Relaxed crystal structures

Bi2InO4Cl (P4/mmm), relaxed in r2SCAN:
{"group": "P4/mmm", "cell": {"a": 3.806, "c": 8.951}, "sites": [["In", "1a", 0, 0, 0], ["Bi", "2h", 0.5, 0.5, 0.2742], ["O", "4i", 0, 0.5, 0.1476], ["Cl", "1b", 0, 0, 0.5]]}

Bi2InO4I (P4/mmm), relaxed in r2SCAN:
{"group": "P4/mmm", "cell": {"a": 3.854, "c": 9.683}, "sites": [["In", "1a", 0, 0, 0], ["Bi", "2h", 0.5, 0.5, 0.2513], ["O", "4i", 0, 0.5, 0.136], ["I", "1b", 0, 0, 0.5]]}

YBi2O4I (P4/mmm), relaxed in r2SCAN:
{"group": "P4/mmm", "cell": {"a": 3.91, "c": 9.68}, "sites": [["Y", "1a", 0, 0, 0], ["Bi", "2h", 0.5, 0.5, 0.2545], ["O", "4i", 0, 0.5, 0.1418], ["I", "1b", 0, 0, 0.5]]}

CsBiIn2O6 (P63/m), relaxed in r2SCAN:
{"group": "P6_3/m", "cell": {"a": 5.659, "c": 14.475}, "sites": [["Bi", "2b", 0, 0, 0], ["In", "4f", "1/3", "2/3", 0.9916], ["Cs", "2c", "1/3", "2/3", 0.25], ["O", "12i", 0.3197, -0.0091, 0.0743]]}

RbBiIn2O6 (P63/m), relaxed in r2SCAN:
{"group": "P6_3/m", "cell": {"a": 5.651, "c": 13.675}, "sites": [["Bi", "2b", 0, 0, 0], ["In", "4f", "1/3", "2/3", 0.9886], ["Rb", "2c", "1/3", "2/3", 0.25], ["O", "12i", 0.3185, -0.0121, 0.0787]]}

RbBiIn2O6 (R-3), relaxed in r2SCAN:
{"group": "R-3", "cell": {"a": 5.651, "c": 20.51}, "sites": [["Bi", "3a", 0, 0, 0], ["In", "6c", 0, 0, 0.3257], ["Rb", "3b", 0, 0, 0.5], ["O", "18f", 0.3184, -0.0124, 0.0525]]}
